Relaxed surfaces of SnLi6Ag3 (P4/mmm)

Miller indices refer to the conventional cell with roughly a = 3.1 Å, c = 15.6 Å. A slab's termination, or an adsorbate's site, needn't be the most stable one. Unless it was free, the lattice is the bulk crystal's, which may come from another functional.

A (001) slab (3 Ag, 6 Li and 1 Sn atoms), relaxed in r2SCAN with the first 4 atoms held:
10
Lattice="3.2744 0 0 0 3.2744 0 0 0 28.4021" pbc="T T F"
Li 1.637 1.637 11.782
Ag 0 0 13.232
Li 1.637 1.637 14.741
Sn 0 0 16.492
Li 0 0 7.141
Ag 1.637 1.637 8.645
Li 0 0 10.081
Li 1.637 1.637 18.253
Ag 0 0 19.742
Li 1.637 1.637 21.229

A (110) slab (15 Ag, 30 Li and 5 Sn atoms), relaxed in r2SCAN with the first 10 atoms held:
50
Lattice="4.6307 0 0 0 15.679 0 0 0 23.6614" pbc="T T F"
Sn 0 0 11.831
Li 2.315 1.751 11.831
Ag 0 3.261 11.831
Li 2.315 4.71 11.831
Li 0 6.387 11.831
Ag 2.315 7.839 11.831
Li 0 9.292 11.831
Li 2.315 10.969 11.831
Ag 0 12.418 11.831
Li 2.315 13.928 11.831
Li 2.315 1.646 6.93
Li 2.315 14.033 6.93
Sn 0 0 7.118
Li 2.315 4.672 7.132
Li 0 6.362 7.08
Li 0 9.317 7.08
Li 2.315 11.007 7.132
Ag 0 3.115 7.431
Ag 0 12.564 7.431
Ag 2.315 7.839 7.5
Sn 2.315 0 9.368
Ag 2.315 3.169 9.402
Ag 0 7.839 9.424
Ag 2.315 12.51 9.402
Li 0 4.71 9.493
Li 0 10.969 9.493
Li 0 1.664 9.609
Li 2.315 6.303 9.573
Li 2.315 9.376 9.573
Li 0 14.015 9.609
Li 0 1.664 14.053
Li 2.315 6.303 14.088
Li 2.315 9.376 14.088
Li 0 14.015 14.053
Li 0 4.71 14.168
Ag 0 7.839 14.237
Li 0 10.969 14.168
Sn 2.315 0 14.294
Ag 2.315 3.169 14.259
Ag 2.315 12.51 14.259
Ag 0 3.115 16.23
Ag 2.315 7.839 16.161
Ag 0 12.564 16.23
Sn 0 0 16.543
Li 2.315 4.672 16.53
Li 2.315 11.007 16.53
Li 0 6.362 16.582
Li 0 9.317 16.582
Li 2.315 1.646 16.731
Li 2.315 14.033 16.731

A (105) slab (15 Ag, 30 Li and 5 Sn atoms), relaxed in r2SCAN:
50
Lattice="3.2744 0 0 0 22.6688 0 0 0 23.7239" pbc="T T F"
Li 0 1.606 6.843
Li 1.637 8.63 7.033
Li 0 20.169 7.124
Li 1.637 4.282 7.21
Li 1.637 17.498 7.228
Li 1.637 13.311 7.368
Ag 1.637 22.273 7.515
Ag 0 6.399 7.564
Sn 0 10.998 7.555
Ag 0 15.471 7.93
Li 1.637 1.861 9.271
Ag 1.637 19.893 9.269
Ag 0 4.033 9.437
Sn 0 8.694 9.538
Li 1.637 6.294 9.595
Li 0 17.715 9.606
Li 0 22.11 9.55
Ag 0 13.126 9.666
Li 1.637 10.956 10.02
Li 1.637 15.305 9.954
Ag 0 1.52 11.467
Li 0 19.642 11.5
Li 1.637 3.721 11.715
Li 1.637 21.959 11.816
Sn 0 6.115 11.862
Li 1.637 12.939 11.908
Ag 1.637 17.449 11.862
Li 1.637 8.508 12.009
Li 0 15.256 12.224
Ag 0 10.709 12.257
Li 1.637 1.274 13.704
Li 1.637 19.593 13.77
Li 1.637 5.936 14.129
Li 0 17.183 14.118
Ag 0 21.772 14.058
Sn 0 3.535 14.186
Li 0 12.788 14.174
Ag 0 8.196 14.287
Li 1.637 10.369 14.453
Ag 1.637 15.005 14.455
Ag 0 19.427 15.794
Sn 0 1.232 16.169
Ag 0 5.831 16.16
Ag 1.637 12.625 16.209
Li 1.637 21.587 16.356
Li 1.637 7.947 16.513
Li 1.637 17.4 16.496
Li 0 14.729 16.6
Li 1.637 3.6 16.691
Li 0 10.623 16.881
